Relaxed structures: Mg2Ga2Te2Se3

In Mg2Ga2Te2Se3, a fraction x of the Ga atoms was replaced by Al. Every composition used one cell of 18 atoms with 4 of these sites, and the atoms and the lattice relaxed.

Mg2Ga2Te2Se3 (C2/m), relaxed in rev-vdW-DF2 (VASP):
{"group": "C2/m", "cell": {"a": 6.957, "b": 4.04, "c": 16.627, "beta": 90.03}, "sites": [["Ga", "4i", 0.1657, 0.5, 0.3432], ["Mg", "4i", 0.1661, 0.5, 0.9062], ["Se", "2a", 0, 0, 0], ["Se", "4i", 0.168, 0.5, 0.5936], ["Te", "4i", 0.1686, 0.5, 0.1898]]}

Mg2Ga2Te2Se3 (C2/m), relaxed in BEEF-vdW (VASP):
{"group": "C2/m", "cell": {"a": 7.047, "b": 4.09, "c": 17.29, "beta": 90.05}, "sites": [["Ga", "4i", 0.1658, 0.5, 0.3334], ["Mg", "4i", 0.1658, 0.5, 0.9087], ["Se", "2a", 0, 0, 0], ["Se", "4i", 0.1677, 0.5, 0.6063], ["Te", "4i", 0.1687, 0.5, 0.1841]]}

Mg2Ga2Te2Se3 (C2/m), relaxed in r2SCAN+D3(BJ) (VASP):
{"group": "C2/m", "cell": {"a": 6.884, "b": 3.998, "c": 16.577, "beta": 90.04}, "sites": [["Ga", "4i", 0.1663, 0.5, 0.3413], ["Mg", "4i", 0.1658, 0.5, 0.9066], ["Se", "2a", 0, 0, 0], ["Se", "4i", 0.1672, 0.5, 0.5965], ["Te", "4i", 0.1693, 0.5, 0.1898]]}

Mg4AlGa3Te4Se6 (Cm), relaxed in BEEF-vdW (VASP):
{"group": "Cm", "cell": {"a": 35.251, "b": 4.078, "c": 7.037, "beta": 101.51}, "sites": [["Al", "2a", 0.1677, 0, 0.5036], ["Ga", "2a", 0.1658, 0.5, 0.9972], ["Ga", "2a", 0.3331, 0, 0.9983], ["Ga", "2a", 0.3334, 0.5, 0.4984], ["Mg", "2a", 0.0457, 0, 0.7078], ["Mg", "2a", 0.0461, 0.5, 0.2177], ["Mg", "2a", 0.4543, 0.5, 0.2869], ["Mg", "2a", 0.4546, 0, 0.7899], ["Se", "2a", 0.0001, 0, 0.0009], ["Se", "2a", 0.1962, 0.5, 0.3677], ["Se", "2a", 0.1968, 0, 0.8611], ["Se", "2a", 0.3027, 0.5, 0.1346], ["Se", "2a", 0.3029, 0, 0.6341], ["Se", "2a", 0.5, 0, 0.4997], ["Te", "2a", 0.0913, 0.5, 0.9247], ["Te", "2a", 0.0937, 0, 0.4257], ["Te", "2a", 0.4077, 0, 0.0756], ["Te", "2a", 0.408, 0.5, 0.576]]}

Mg2AlGaTe2Se3 (C2/m), relaxed in BEEF-vdW (VASP):
{"group": "C2/m", "cell": {"a": 35.159, "b": 4.067, "c": 7.026, "beta": 101.31}, "sites": [["Al", "4i", 0.0817, 0, 0.7506], ["Ga", "4i", 0.0841, 0.5, 0.2578], ["Mg", "4i", 0.2038, 0.5, 0.032], ["Mg", "4i", 0.2045, 0, 0.5458], ["Se", "4i", 0.0527, 0, 0.3932], ["Se", "4i", 0.0532, 0.5, 0.8876], ["Se", "4i", 0.2498, 0, 0.2487], ["Te", "4i", 0.1558, 0, 0.8261], ["Te", "4i", 0.1587, 0.5, 0.3276]]}

Mg2AlGaTe2Se3 (C2/m), relaxed in r2SCAN+D3(BJ) (VASP):
{"group": "C2/m", "cell": {"a": 33.868, "b": 3.989, "c": 6.872, "beta": 101.71}, "sites": [["Al", "4i", 0.0779, 0, 0.4129], ["Ga", "4i", 0.0803, 0.5, 0.9124], ["Mg", "4i", 0.203, 0.5, 0.3746], ["Mg", "4i", 0.2036, 0, 0.8645], ["Se", "4i", 0.0484, 0, 0.7156], ["Se", "4i", 0.0487, 0.5, 0.2171], ["Se", "4i", 0.2497, 0, 0.2503], ["Te", "4i", 0.1534, 0, 0.4847], ["Te", "4i", 0.1559, 0.5, 0.9881]]}

Mg4Al3GaTe4Se6 (Cm), relaxed in BEEF-vdW (VASP):
{"group": "Cm", "cell": {"a": 35.174, "b": 4.062, "c": 7.005, "beta": 101.48}, "sites": [["Al", "2a", 0.1667, 0, 0.5004], ["Al", "2a", 0.1671, 0.5, 0.0008], ["Al", "2a", 0.3321, 0.5, 0.4958], ["Ga", "2a", 0.334, 0, 0.0019], ["Mg", "2a", 0.0457, 0.5, 0.2111], ["Mg", "2a", 0.0461, 0, 0.7148], ["Mg", "2a", 0.4541, 0, 0.7829], ["Mg", "2a", 0.4544, 0.5, 0.2935], ["Se", "2a", 0.0001, 0, 0.9994], ["Se", "2a", 0.0002, 0.5, 0.5006], ["Se", "2a", 0.1963, 0.5, 0.364], ["Se", "2a", 0.1965, 0, 0.8634], ["Se", "2a", 0.3026, 0.5, 0.1376], ["Se", "2a", 0.3031, 0, 0.6313], ["Te", "2a", 0.093, 0, 0.4255], ["Te", "2a", 0.0935, 0.5, 0.926], ["Te", "2a", 0.406, 0.5, 0.575], ["Te", "2a", 0.4085, 0, 0.076]]}

Mg2Al2Te2Se3 (C2/m), relaxed in rev-vdW-DF2 (VASP):
{"group": "C2/m", "cell": {"a": 6.918, "b": 4.017, "c": 16.676, "beta": 90.04}, "sites": [["Al", "4i", 0.1654, 0.5, 0.3423], ["Mg", "4i", 0.166, 0.5, 0.9065], ["Se", "2a", 0, 0, 0], ["Se", "4i", 0.1682, 0.5, 0.5962], ["Te", "4i", 0.1688, 0.5, 0.191]]}

Mg2Al2Te2Se3 (C2/m), relaxed in BEEF-vdW (VASP):
{"group": "C2/m", "cell": {"a": 6.991, "b": 4.053, "c": 17.245, "beta": 90.04}, "sites": [["Al", "4i", 0.1656, 0.5, 0.6666], ["Mg", "4i", 0.1672, 0.5, 0.0915], ["Se", "2a", 0, 0, 0], ["Se", "4i", 0.1681, 0.5, 0.3927], ["Te", "4i", 0.1671, 0.5, 0.8137]]}

Mg2Al2Te2Se3 (C2/m), relaxed in r2SCAN+D3(BJ) (VASP):
{"group": "C2/m", "cell": {"a": 6.869, "b": 3.976, "c": 16.613, "beta": 90.04}, "sites": [["Al", "4i", 0.1656, 0.5, 0.341], ["Mg", "4i", 0.1665, 0.5, 0.9068], ["Se", "2a", 0, 0, 0], ["Se", "4i", 0.1678, 0.5, 0.5987], ["Te", "4i", 0.1673, 0.5, 0.191]]}
